Relaxed point defects in Sr3GaPt2 (Cmcm)

Each is one defect in a periodic cell, named by the atoms that it adds and removes. Nearby atoms may have rearranged, and its site needn't be the most stable one. Unless it was free, the lattice is the bulk crystal's, which may come from another functional.

One Ga vacancy (Ga9Pt20Sr30), relaxed in r2SCAN:
59
Lattice="0 0 13.3511 0 11.2747 -13.3511 -11.2543 16.912 -13.3511" pbc="T T T"
Sr -9.023 24.137 -19.021
Ga -4.5 17.493 -16.689
Sr -8.999 20.862 -16.689
Pt -4.499 16.248 -14.534
Sr -9.023 24.137 -14.356
Sr -6.742 18.48 -14.327
Sr -9.028 21.004 -12.388
Sr -6.77 15.316 -12.329
Pt -4.476 17.571 -12.157
Pt -2.247 11.959 -12.139
Pt -9.007 17.596 -12.139
Ga -2.219 10.646 -10.013
Sr -4.485 12.942 -10.013
Ga -9.035 16.284 -10.013
Ga -4.462 16.332 -10.013
Sr -6.77 18.579 -10.013
Sr -9.233 24.099 -10.013
Pt -6.779 11.933 -7.869
Pt -2.247 11.959 -7.888
Pt -9.007 17.596 -7.888
Pt -4.476 17.571 -7.869
Pt 0 6.497 -7.674
Sr -4.484 9.679 -7.698
Sr -6.77 15.316 -7.698
Sr 0 9.712 -7.632
Sr -9.028 21.004 -7.639
Sr -2.231 7.225 -5.67
Sr -4.512 12.843 -5.699
Sr -6.742 18.48 -5.699
Pt 0 4.893 -5.461
Pt -6.755 10.61 -5.493
Pt -2.262 10.628 -5.491
Pt -4.499 16.248 -5.493
Pt -8.992 16.266 -5.491
Sr -2.255 3.95 -3.338
Ga 0 6.213 -3.338
Sr -4.506 9.599 -3.338
Sr 0 9.629 -3.338
Ga -6.755 11.855 -3.338
Ga -2.267 11.867 -3.338
Sr -6.748 15.237 -3.338
Ga -8.987 17.505 -3.338
Pt 0 4.893 -1.214
Pt -6.755 10.61 -1.183
Pt -2.262 10.628 -1.184
Pt -8.992 16.266 -1.184
Sr 0 1.585 -0.998
Sr -2.231 7.225 -1.005
Sr -4.512 12.843 -0.976
Sr -2.226 4.092 0.963
Pt 0 6.497 0.998
Sr -4.484 9.679 1.022
Sr 0 9.712 0.956
Pt -6.779 11.933 1.194
Sr 0 1.657 3.338
Sr -2.021 7.187 3.338
Ga -6.792 10.695 3.338
Sr -2.226 4.092 5.712
Sr 0 1.585 7.674
